Relaxed structures: In0.875Ga0.125As/Al0.5Ga0.5As0.5625Sb0.4375 on In0.375Al0.625As(001)

Each layer is strained to the substrate's lattice, and an alloy is one quasirandom cell.

Bulk Al0.5Ga0.5As0.5625Sb0.4375, strained in its (001) plane (8 Al, 9 As, 8 Ga and 7 Sb atoms), relaxed in r2SCAN+rVV10:
32
Lattice="8.235 0 0 0 8.235 0 0 0 11.8068" pbc="T T T"
Al 4.201 4.118 0.611
Ga 4.119 0.005 0.725
Al 8.132 3.994 0.712
Al 0.001 0.105 0.832
As 2.095 0.043 2.155
As 6.142 0.036 2.152
Sb 2.083 4.095 2.173
As 6.132 4.074 2.156
Al 6.166 6.193 3.48
Al 6.063 2.031 3.608
Ga 2.063 6.297 3.588
Al 2.183 1.942 3.699
Sb 8.221 2.001 5.142
Sb 4.135 6.218 5.144
Sb 8.212 6.246 5.133
As 4.145 1.991 5.152
Ga 4.117 4.006 6.536
Al 0.001 4.126 6.641
Ga 4.132 0.089 6.729
Ga 8.226 0.007 6.83
As 2.094 0.036 8.181
As 6.144 0.041 8.172
Sb 2.103 4.095 8.175
Sb 6.133 4.093 8.176
Ga 2.171 6.276 9.623
Ga 6.069 6.293 9.591
Al 6.167 1.943 9.709
Ga 2.069 1.972 9.711
As 4.128 2.013 11.098
As 8.222 2 11.091
As 4.138 6.228 11.095
Sb 8.221 6.214 11.087

A superlattice of the two layers (14 Al, 37 As, 13 Ga, 21 In and 11 Sb atoms), relaxed in r2SCAN:
96
Lattice="8.235 0 0 0 8.235 0 0 0 36.4725" pbc="T T T"
In 4.14 0.075 0.748
Ga 4.113 4.046 0.714
In 8.21 0.014 0.823
In 0.014 4.106 0.791
As 2.179 4.078 2.247
As 6.064 4.093 2.223
As 2.077 0.026 2.34
As 6.154 0.017 2.376
In 2.077 2.076 3.943
In 6.159 2.098 3.911
In 6.139 6.134 3.863
In 2.096 6.15 3.853
As 0 6.159 5.417
As 4.138 2.062 5.536
As 8.215 2.071 5.505
As 4.117 6.168 5.482
In 4.143 4.139 7.091
In 8.209 4.149 7.069
In 4.143 8.209 7.085
In 8.205 8.2 7.066
As 2.062 0 8.631
As 2.054 4.121 8.611
As 6.18 4.217 8.714
As 6.166 8.132 8.734
In 2.084 2.077 10.2
In 6.158 2.071 10.206
In 2.08 6.163 10.201
Ga 6.16 6.159 10.209
As 8.143 6.174 11.642
As 0.008 2.058 11.742
As 4.211 6.086 11.731
As 4.117 2.157 11.835
Ga 4.141 4.149 13.268
In 8.218 4.144 13.275
In 4.121 8.209 13.271
In 8.231 8.206 13.266
As 2.158 4.156 14.737
As 6.081 4.133 14.775
As 6.179 8.229 14.838
As 2.055 8.208 14.853
In 2.08 2.098 16.361
In 6.153 2.069 16.371
In 2.065 6.146 16.435
In 6.172 6.176 16.402
As 4.121 2.062 17.995
As 8.228 2.071 17.959
As 4.136 6.183 18.019
As 8.217 6.169 18.031
Al 4.206 4.119 19.342
Ga 4.117 0.007 19.369
Al 8.231 0.03 19.357
Al 8.138 4.091 19.353
As 6.17 0.029 20.749
As 2.063 0.03 20.751
Sb 2.064 4.105 20.845
As 6.161 4.089 20.824
Al 6.17 6.21 22.118
Al 6.093 2.02 22.224
Ga 2.059 6.315 22.23
Al 2.158 1.924 22.312
As 4.144 1.979 23.742
Sb 8.223 1.99 23.782
Sb 4.136 6.227 23.771
Sb 8.21 6.254 23.77
Ga 4.116 3.995 25.139
Ga 4.133 0.095 25.348
Al 0.002 4.125 25.262
Ga 8.223 0.004 25.467
As 2.094 0.035 26.798
As 6.141 0.044 26.792
Sb 2.104 4.093 26.792
Sb 6.131 4.089 26.792
Ga 2.17 6.28 28.239
Ga 6.07 6.297 28.205
Al 6.168 1.939 28.326
Ga 2.064 1.965 28.325
As 4.126 2 29.7
As 8.22 1.974 29.712
As 4.138 6.235 29.699
Sb 8.22 6.223 29.709
Al 4.197 4.114 30.988
Al 8.128 3.984 31.104
Ga 4.118 0.004 31.152
Al 0 0.1 31.296
Sb 2.088 4.087 32.538
As 6.12 4.069 32.519
As 2.118 0.044 32.615
As 6.118 0.037 32.61
Al 6.144 6.147 33.88
Al 6.032 2.08 34.024
Ga 2.078 6.253 33.995
Al 2.221 1.988 34.122
Sb 8.221 2.044 35.465
Sb 8.204 6.193 35.48
As 4.151 2.138 35.617
Sb 4.137 6.106 35.571
